Relaxed structures from a DFT study of GeEt4 adsorbed on bare Cu(111)

They can include metastable forms and reference structures, such as a clean host or a free molecule. Learned potentials proposed many of the starting structures, and made any amorphous part.

A slab (C8Cu108GeH20), relaxed in r2SCAN+rVV10 with the first 54 atoms held:
137
Lattice="13.0813 0 0 -6.5407 11.3288 0 0 0 30" pbc="T T F"
Cu 2.907 0 5
Cu 7.267 0 5
Cu 11.628 0 5
Cu 0.727 1.259 5
Cu 5.087 1.259 5
Cu 9.448 1.259 5
Cu -1.454 2.518 5
Cu 2.907 2.518 5
Cu 7.267 2.518 5
Cu 0.727 3.776 5
Cu 5.087 3.776 5
Cu 9.448 3.776 5
Cu -1.454 5.035 5
Cu 2.907 5.035 5
Cu 7.267 5.035 5
Cu -3.634 6.294 5
Cu 0.727 6.294 5
Cu 5.087 6.294 5
Cu -1.454 7.553 5
Cu 2.907 7.553 5
Cu 7.267 7.553 5
Cu -3.634 8.811 5
Cu 0.727 8.811 5
Cu 5.087 8.811 5
Cu -5.814 10.07 5
Cu -1.454 10.07 5
Cu 2.907 10.07 5
Cu 1.454 0 7.056
Cu 5.814 0 7.056
Cu 10.174 0 7.056
Cu -0.727 1.259 7.056
Cu 3.634 1.259 7.056
Cu 7.994 1.259 7.056
Cu 1.454 2.518 7.056
Cu 5.814 2.518 7.056
Cu 10.174 2.518 7.056
Cu -0.727 3.776 7.056
Cu 3.634 3.776 7.056
Cu 7.994 3.776 7.056
Cu -2.907 5.035 7.056
Cu 1.454 5.035 7.056
Cu 5.814 5.035 7.056
Cu -0.727 6.294 7.056
Cu 3.634 6.294 7.056
Cu 7.994 6.294 7.056
Cu -2.907 7.553 7.056
Cu 1.454 7.553 7.056
Cu 5.814 7.553 7.056
Cu -5.087 8.811 7.056
Cu -0.727 8.811 7.056
Cu 3.634 8.811 7.056
Cu -2.907 10.07 7.056
Cu 1.454 10.07 7.056
Cu 5.814 10.07 7.056
Cu 6.533 1.246 9.1
Cu 10.892 1.246 9.1
Cu 2.17 1.251 9.097
Cu -0.01 2.507 9.1
Cu 4.351 2.506 9.1
Cu 8.712 2.503 9.1
Cu 2.172 3.765 9.101
Cu 6.532 3.761 9.1
Cu 10.89 3.761 9.098
Cu -0.008 5.022 9.1
Cu 4.353 5.021 9.101
Cu 8.71 5.017 9.095
Cu -2.187 6.282 9.103
Cu 2.177 6.281 9.098
Cu 6.532 6.277 9.097
Cu -0.006 7.539 9.102
Cu 4.355 7.539 9.1
Cu 8.713 7.54 9.102
Cu -2.189 8.797 9.11
Cu 2.178 8.799 9.097
Cu 6.533 8.798 9.1
Cu -4.37 10.059 9.101
Cu -0.005 10.058 9.097
Cu 4.354 10.058 9.101
Cu -2.188 11.319 9.097
Cu 2.174 11.316 9.1
Cu 6.531 11.32 9.097
Cu 0.714 1.242 11.139
Cu 5.077 1.246 11.139
Cu 9.435 1.24 11.141
Cu 2.895 2.501 11.141
Cu 7.256 2.498 11.143
Cu 11.615 2.497 11.141
Cu 0.716 3.755 11.141
Cu 5.076 3.757 11.141
Cu 9.434 3.754 11.141
Cu -1.464 5.005 11.132
Cu 2.899 5.014 11.141
Cu 7.254 5.012 11.141
Cu 0.728 6.267 11.132
Cu 5.075 6.272 11.141
Cu 9.429 6.263 11.123
Cu -1.458 7.529 11.143
Cu 2.898 7.533 11.14
Cu 7.245 7.528 11.131
Cu -3.654 8.797 11.139
Cu 0.726 8.797 11.128
Cu 5.073 8.792 11.141
Cu -1.458 10.063 11.126
Cu 2.897 10.052 11.141
Cu 7.242 10.059 11.131
Cu -3.647 11.322 11.127
Cu 0.72 11.313 11.139
Cu 5.072 11.312 11.141
H -3.615 9.185 13.242
H -1.207 7.83 13.252
H -1.902 6.317 13.834
H 8.517 7.82 13.83
H 7.196 9.958 14.023
H -0.491 10.178 13.979
H -2.027 11.036 13.989
H 0.608 6.27 14.053
C -1.355 7.21 14.16
C -4.077 8.748 14.152
C -1.178 10.744 14.617
C -5.083 9.729 14.735
C -0.004 6.845 14.757
H 5.879 0.335 14.904
H 0.566 7.737 15.028
H -4.608 10.676 15.003
Ge -2.55 8.279 15.297
H 7.527 9.326 15.635
H -0.12 6.237 15.658
H 9.86 5.295 15.815
H 8.329 6.158 15.809
C -1.627 9.927 15.826
C 9.213 5.94 16.413
H -0.772 9.658 16.452
H -2.302 10.51 16.459
C -3.149 7.22 16.834
H 8.882 5.359 17.276
H -2.275 6.99 17.45
H -3.801 7.85 17.446

A slab (C8Cu108GeH20), relaxed in r2SCAN+rVV10 with the first 54 atoms held:
137
Lattice="13.0813 0 0 -6.5407 11.3288 0 0 0 30" pbc="T T F"
Cu 2.907 0 5
Cu 7.267 0 5
Cu 11.628 0 5
Cu 0.727 1.259 5
Cu 5.087 1.259 5
Cu 9.448 1.259 5
Cu -1.454 2.518 5
Cu 2.907 2.518 5
Cu 7.267 2.518 5
Cu 0.727 3.776 5
Cu 5.087 3.776 5
Cu 9.448 3.776 5
Cu -1.454 5.035 5
Cu 2.907 5.035 5
Cu 7.267 5.035 5
Cu -3.634 6.294 5
Cu 0.727 6.294 5
Cu 5.087 6.294 5
Cu -1.454 7.553 5
Cu 2.907 7.553 5
Cu 7.267 7.553 5
Cu -3.634 8.811 5
Cu 0.727 8.811 5
Cu 5.087 8.811 5
Cu -5.814 10.07 5
Cu -1.454 10.07 5
Cu 2.907 10.07 5
Cu 1.454 0 7.056
Cu 5.814 0 7.056
Cu 10.174 0 7.056
Cu -0.727 1.259 7.056
Cu 3.634 1.259 7.056
Cu 7.994 1.259 7.056
Cu 1.454 2.518 7.056
Cu 5.814 2.518 7.056
Cu 10.174 2.518 7.056
Cu -0.727 3.776 7.056
Cu 3.634 3.776 7.056
Cu 7.994 3.776 7.056
Cu -2.907 5.035 7.056
Cu 1.454 5.035 7.056
Cu 5.814 5.035 7.056
Cu -0.727 6.294 7.056
Cu 3.634 6.294 7.056
Cu 7.994 6.294 7.056
Cu -2.907 7.553 7.056
Cu 1.454 7.553 7.056
Cu 5.814 7.553 7.056
Cu -5.087 8.811 7.056
Cu -0.727 8.811 7.056
Cu 3.634 8.811 7.056
Cu -2.907 10.07 7.056
Cu 1.454 10.07 7.056
Cu 5.814 10.07 7.056
Cu 2.171 1.246 9.099
Cu 6.534 1.246 9.104
Cu 10.896 1.245 9.1
Cu -0.008 2.506 9.099
Cu 4.354 2.503 9.107
Cu 8.718 2.505 9.097
Cu 2.171 3.767 9.099
Cu 6.535 3.764 9.097
Cu 10.894 3.764 9.101
Cu -0.009 5.025 9.098
Cu 4.352 5.025 9.097
Cu 8.713 5.021 9.1
Cu -2.189 6.28 9.1
Cu 2.171 6.285 9.099
Cu 6.532 6.28 9.1
Cu -0.009 7.541 9.1
Cu 4.352 7.539 9.101
Cu 8.711 7.536 9.099
Cu -2.191 8.795 9.097
Cu 2.173 8.799 9.101
Cu 6.532 8.795 9.099
Cu -4.37 10.053 9.098
Cu -0.006 10.057 9.098
Cu 4.353 10.056 9.1
Cu -2.187 11.317 9.104
Cu 2.177 11.316 9.097
Cu 6.532 11.313 9.098
Cu 0.705 1.238 11.13
Cu 5.08 1.239 11.144
Cu 9.438 1.239 11.139
Cu 2.888 2.503 11.131
Cu 7.266 2.506 11.13
Cu 11.614 2.498 11.14
Cu 0.708 3.761 11.134
Cu 5.08 3.768 11.128
Cu 9.438 3.758 11.141
Cu -1.467 5.016 11.14
Cu 2.896 5.024 11.135
Cu 7.258 5.018 11.142
Cu 0.715 6.275 11.14
Cu 5.077 6.278 11.142
Cu 9.435 6.273 11.141
Cu -1.465 7.529 11.14
Cu 2.896 7.535 11.141
Cu 7.256 7.532 11.142
Cu -3.647 8.784 11.136
Cu 0.717 8.789 11.141
Cu 5.076 8.79 11.141
Cu -1.462 10.038 11.125
Cu 2.899 10.049 11.142
Cu 7.25 10.046 11.137
Cu -3.655 11.303 11.126
Cu 0.728 11.302 11.13
Cu 5.074 11.308 11.14
H 5.111 0.766 13.166
H 2.382 2.698 13.37
H -4.292 11.187 13.554
H 5.592 2.329 13.841
H -2.235 9.783 13.987
C 5.331 1.301 14.115
H 7.394 0.609 14.189
H 4.192 4.278 14.185
H 2.606 5.033 14.269
H -3.698 8.867 14.322
C 2.559 2.861 14.449
C -3.111 9.734 14.643
C -3.925 11.022 14.581
C 3.214 4.217 14.673
C 6.496 0.613 14.816
H 1.566 2.819 14.909
Ge 3.606 1.319 15.064
H -0.277 10.903 15.061
H -4.822 10.95 15.203
H 6.749 1.124 15.748
H 3.366 4.418 15.737
H -2.75 9.531 15.655
C 3.909 1.434 17
H 4.568 2.287 17.187
H 4.46 0.543 17.312
H 2.064 2.476 17.5
H 1.942 0.724 17.611
C 2.608 1.573 17.786
H 2.789 1.628 18.862

The free adsorbate (C8GeH20), relaxed in r2SCAN+rVV10:
29
C8GeH20
Ge 0.004 0.008 0.003
C 1.293 2.352 1.183
C 0.581 1.055 1.559
H 0.647 3.005 0.593
H 2.187 2.158 0.586
H 1.608 2.916 2.065
H -0.301 1.263 2.172
H 1.232 0.421 2.169
C -2.502 1.474 -0.33
C -1.239 1.069 -1.086
H -2.265 2.074 0.552
H -3.179 2.065 -0.952
H -3.058 0.599 0.015
H -1.493 0.484 -1.975
H -0.705 1.952 -1.446
C 2.578 -1.333 -0.337
C 1.563 -0.475 -1.088
H 2.134 -2.272 0
H 3.44 -1.586 -0.959
H 2.957 -0.819 0.55
H 2.027 0.449 -1.443
H 1.203 -0.996 -1.98
C -1.378 -2.511 -0.522
C -0.894 -1.625 0.622
H -2.09 -1.983 -1.162
H -0.548 -2.83 -1.158
H -1.875 -3.414 -0.159
H -1.731 -1.329 1.262
H -0.198 -2.171 1.265

A slab (C8Cu108GeH20), relaxed in rev-vdW-DF2 with the first 54 atoms held:
137
Lattice="13.2553 0 0 -6.6277 11.4794 0 0 0 30.399" pbc="T T F"
Cu 2.946 0 5.066
Cu 7.364 0 5.066
Cu 11.783 0 5.066
Cu 0.737 1.276 5.066
Cu 5.155 1.276 5.066
Cu 9.574 1.276 5.066
Cu -1.473 2.551 5.066
Cu 2.946 2.551 5.066
Cu 7.364 2.551 5.066
Cu 0.737 3.826 5.066
Cu 5.155 3.826 5.066
Cu 9.574 3.826 5.066
Cu -1.473 5.102 5.066
Cu 2.946 5.102 5.066
Cu 7.364 5.102 5.066
Cu -3.682 6.378 5.066
Cu 0.737 6.378 5.066
Cu 5.155 6.378 5.066
Cu -1.473 7.654 5.066
Cu 2.946 7.654 5.066
Cu 7.364 7.654 5.066
Cu -3.682 8.928 5.066
Cu 0.737 8.928 5.066
Cu 5.155 8.928 5.066
Cu -5.891 10.204 5.066
Cu -1.473 10.204 5.066
Cu 2.946 10.204 5.066
Cu 1.473 0 7.15
Cu 5.891 0 7.15
Cu 10.309 0 7.15
Cu -0.737 1.276 7.15
Cu 3.682 1.276 7.15
Cu 8.1 1.276 7.15
Cu 1.473 2.551 7.15
Cu 5.891 2.551 7.15
Cu 10.309 2.551 7.15
Cu -0.737 3.826 7.15
Cu 3.682 3.826 7.15
Cu 8.1 3.826 7.15
Cu -2.946 5.102 7.15
Cu 1.473 5.102 7.15
Cu 5.891 5.102 7.15
Cu -0.737 6.378 7.15
Cu 3.682 6.378 7.15
Cu 8.1 6.378 7.15
Cu -2.946 7.654 7.15
Cu 1.473 7.654 7.15
Cu 5.891 7.654 7.15
Cu -5.155 8.928 7.15
Cu -0.737 8.928 7.15
Cu 3.682 8.928 7.15
Cu -2.946 10.204 7.15
Cu 1.473 10.204 7.15
Cu 5.891 10.204 7.15
Cu 2.2 1.257 9.217
Cu 6.618 1.257 9.22
Cu 11.034 1.254 9.216
Cu -0.01 2.533 9.22
Cu 4.412 2.533 9.217
Cu 8.826 2.531 9.217
Cu 2.2 3.809 9.22
Cu 6.619 3.809 9.22
Cu 11.035 3.809 9.22
Cu -0.01 5.083 9.224
Cu 4.412 5.084 9.217
Cu 8.826 5.084 9.218
Cu -2.221 6.362 9.218
Cu 2.203 6.361 9.215
Cu 6.618 6.36 9.22
Cu -0.011 7.639 9.215
Cu 4.409 7.635 9.22
Cu 8.825 7.639 9.217
Cu -2.222 8.915 9.217
Cu 2.199 8.911 9.22
Cu 6.616 8.911 9.22
Cu -4.43 10.188 9.22
Cu -0.011 10.187 9.22
Cu 4.407 10.184 9.22
Cu -2.22 11.463 9.22
Cu 2.198 11.46 9.219
Cu 6.615 11.459 9.216
Cu 0.721 1.24 11.28
Cu 5.142 1.247 11.291
Cu 9.554 1.246 11.287
Cu 2.939 2.517 11.279
Cu 7.347 2.523 11.291
Cu 11.762 2.517 11.278
Cu 0.724 3.794 11.286
Cu 5.14 3.799 11.289
Cu 9.551 3.797 11.283
Cu -1.496 5.077 11.281
Cu 2.937 5.08 11.281
Cu 7.347 5.075 11.291
Cu 0.727 6.361 11.271
Cu 5.14 6.351 11.291
Cu 9.547 6.355 11.279
Cu -1.488 7.636 11.278
Cu 2.932 7.628 11.293
Cu 7.346 7.628 11.291
Cu -3.699 8.902 11.289
Cu 0.722 8.905 11.292
Cu 5.138 8.902 11.291
Cu -1.489 10.179 11.291
Cu 2.93 10.177 11.291
Cu 7.348 10.175 11.291
Cu 5.138 11.45 11.288
Cu -3.697 11.45 11.291
Cu 0.721 11.452 11.29
H 0.596 3.452 13.505
H -1.752 5.123 13.532
H 1.642 4.782 14.037
H -0.859 6.552 14.08
H 11.982 1.815 14.3
H 2.825 2.556 14.317
H 10.535 2.838 14.349
C 1.094 3.894 14.399
C -1.497 5.723 14.435
H -3.356 6.879 14.398
C 11.196 2.208 14.968
C 2.043 2.878 15.027
C -2.771 6.249 15.09
H 10.598 1.344 15.302
H 1.509 1.973 15.354
H 9.827 5.427 15.416
Ge -0.38 4.533 15.557
H 2.556 3.299 15.906
H 2.097 6.378 16.016
H -2.543 6.863 15.976
H 0.674 7.433 16.004
C -1.468 2.989 16.144
C 1.243 6.72 16.621
H -0.831 2.339 16.765
H 10.989 3.366 16.804
C 0.37 5.548 17.078
H 1.652 7.282 17.475
H 0.949 4.848 17.702
H -0.469 5.901 17.699

A slab (C8Cu108GeH20), relaxed in vdW-DF2 with the first 54 atoms held:
137
Lattice="13.7917 0 0 -6.8958 11.9439 0 0 0 31.629" pbc="T T F"
Cu 3.065 0 5.271
Cu 7.662 0 5.271
Cu 12.259 0 5.271
Cu 0.766 1.327 5.271
Cu 5.363 1.327 5.271
Cu 9.961 1.327 5.271
Cu -1.533 2.655 5.271
Cu 3.065 2.655 5.271
Cu 7.662 2.655 5.271
Cu 0.767 3.981 5.271
Cu 5.363 3.981 5.271
Cu 9.961 3.981 5.271
Cu -1.533 5.308 5.271
Cu 3.065 5.308 5.271
Cu 7.662 5.308 5.271
Cu -3.831 6.636 5.271
Cu 0.766 6.636 5.271
Cu 5.363 6.636 5.271
Cu -1.533 7.963 5.271
Cu 3.065 7.963 5.271
Cu 7.662 7.963 5.271
Cu -3.831 9.289 5.271
Cu 0.767 9.289 5.271
Cu 5.363 9.289 5.271
Cu -6.13 10.617 5.271
Cu -1.533 10.617 5.271
Cu 3.065 10.617 5.271
Cu 1.533 0 7.439
Cu 6.13 0 7.439
Cu 10.726 0 7.439
Cu -0.766 1.327 7.439
Cu 3.831 1.327 7.439
Cu 8.428 1.327 7.439
Cu 1.533 2.655 7.439
Cu 6.13 2.655 7.439
Cu 10.726 2.655 7.439
Cu -0.766 3.981 7.439
Cu 3.831 3.981 7.439
Cu 8.428 3.981 7.439
Cu -3.065 5.308 7.439
Cu 1.533 5.308 7.439
Cu 6.13 5.308 7.439
Cu -0.767 6.636 7.439
Cu 3.831 6.636 7.439
Cu 8.428 6.636 7.439
Cu -3.065 7.963 7.439
Cu 1.533 7.963 7.439
Cu 6.13 7.963 7.439
Cu -5.363 9.289 7.439
Cu -0.767 9.289 7.439
Cu 3.831 9.289 7.439
Cu -3.065 10.617 7.439
Cu 1.533 10.617 7.439
Cu 6.13 10.617 7.439
Cu 2.284 1.298 9.587
Cu 6.88 1.298 9.591
Cu 11.475 1.295 9.586
Cu -0.015 2.623 9.585
Cu 4.585 2.626 9.588
Cu 9.177 2.624 9.588
Cu 2.287 3.953 9.586
Cu 6.882 3.953 9.591
Cu 11.475 3.953 9.587
Cu -0.016 5.281 9.588
Cu 4.586 5.28 9.588
Cu 9.177 5.281 9.588
Cu -2.316 6.61 9.589
Cu 2.286 6.609 9.585
Cu 6.881 6.608 9.591
Cu -0.017 7.938 9.586
Cu 4.582 7.934 9.591
Cu 9.177 7.937 9.588
Cu -2.316 9.264 9.589
Cu 2.282 9.261 9.591
Cu 6.88 9.261 9.591
Cu -4.614 10.589 9.591
Cu -0.016 10.589 9.59
Cu 4.58 10.586 9.589
Cu -2.315 11.916 9.591
Cu 2.281 11.914 9.59
Cu 6.879 11.913 9.587
Cu 0.744 1.28 11.743
Cu 9.935 1.284 11.749
Cu 3.049 2.607 11.741
Cu 12.233 2.607 11.733
Cu 0.748 3.934 11.729
Cu 9.932 3.937 11.743
Cu -1.559 5.266 11.736
Cu 3.048 5.271 11.739
Cu 0.747 6.601 11.733
Cu 9.93 6.596 11.745
Cu -1.556 7.926 11.744
Cu 5.339 11.898 11.747
Cu 5.342 1.284 11.752
Cu 7.638 2.611 11.752
Cu 5.341 3.939 11.752
Cu 7.638 5.266 11.753
Cu 5.341 6.594 11.752
Cu 3.042 7.922 11.753
Cu 7.637 7.921 11.752
Cu -3.855 9.248 11.752
Cu 0.743 9.249 11.753
Cu 5.339 9.247 11.752
Cu -1.557 10.575 11.752
Cu 3.041 10.575 11.752
Cu 7.638 10.574 11.752
Cu -3.855 11.901 11.753
Cu 0.743 11.901 11.751
H 1.03 3.847 14.243
H -1.627 5.135 14.225
H -0.58 1.696 14.913
H 11.619 2.451 14.858
H 1.808 5.232 14.988
H -1.112 6.609 15.027
H -3.63 6.38 15.145
H 3.288 3.185 15.173
C 1.372 4.251 15.206
C -1.57 5.63 15.204
C 12.322 1.923 15.51
H 11.86 0.967 15.779
C 2.421 3.312 15.831
C -2.983 5.786 15.8
H 10.325 4.815 15.941
H 2.007 2.317 16.019
Ge -0.286 4.541 16.315
C -1.116 2.759 16.758
H 2.789 3.702 16.785
H -2.955 6.286 16.772
H 1.76 6.811 17.158
H 0.166 7.564 17.154
H -0.416 2.215 17.399
H 11.781 2.949 17.359
C 0.832 6.913 17.728
C 0.181 5.54 18
H 0.852 4.906 18.588
H -0.736 5.657 18.584
H 1.075 7.433 18.659

The free adsorbate (C8GeH20), relaxed in rev-vdW-DF2:
29
C8GeH20
Ge 0.001 0.001 0
C 0.747 1.515 2.408
C 1.086 0.237 1.638
H -0.307 1.528 2.726
H 0.91 2.413 1.793
H 1.363 1.625 3.314
H 0.937 -0.651 2.273
H 2.148 0.23 1.343
C -2.247 -1.249 1.426
C -1.916 -0.087 0.486
H -1.687 -1.177 2.371
H -3.318 -1.278 1.682
H -1.995 -2.22 0.972
H -2.498 -0.163 -0.447
H -2.192 0.876 0.945
C 1.764 1.681 -1.648
C 0.303 1.531 -1.218
H 2.124 0.785 -2.176
H 1.908 2.538 -2.325
H 2.426 1.835 -0.782
H -0.049 2.443 -0.709
H -0.35 1.398 -2.096
C -0.266 -1.949 -2.185
C 0.529 -1.678 -0.906
H -1.345 -2.03 -1.982
H -0.134 -1.141 -2.922
H 0.046 -2.887 -2.672
H 0.402 -2.504 -0.187
H 1.608 -1.62 -1.122

The free adsorbate (C8GeH20), relaxed in vdW-DF2:
29
C8GeH20
Ge 0.001 0.001 0
C 0.76 1.533 2.444
C 1.103 0.244 1.667
H -0.286 1.543 2.762
H 0.924 2.425 1.832
H 1.375 1.637 3.343
H 0.953 -0.635 2.3
H 2.157 0.243 1.375
C -2.282 -1.263 1.446
C -1.949 -0.093 0.497
H -1.727 -1.187 2.385
H -3.347 -1.287 1.697
H -2.032 -2.227 0.995
H -2.527 -0.174 -0.429
H -2.224 0.862 0.955
C 1.786 1.708 -1.673
C 0.312 1.557 -1.24
H 2.141 0.817 -2.2
H 1.922 2.56 -2.345
H 2.442 1.862 -0.813
H -0.032 2.463 -0.733
H -0.332 1.424 -2.114
C -0.266 -1.979 -2.216
C 0.535 -1.707 -0.925
H -1.337 -2.06 -2.012
H -0.131 -1.177 -2.947
H 0.048 -2.912 -2.694
H 0.405 -2.528 -0.213
H 1.605 -1.649 -1.143
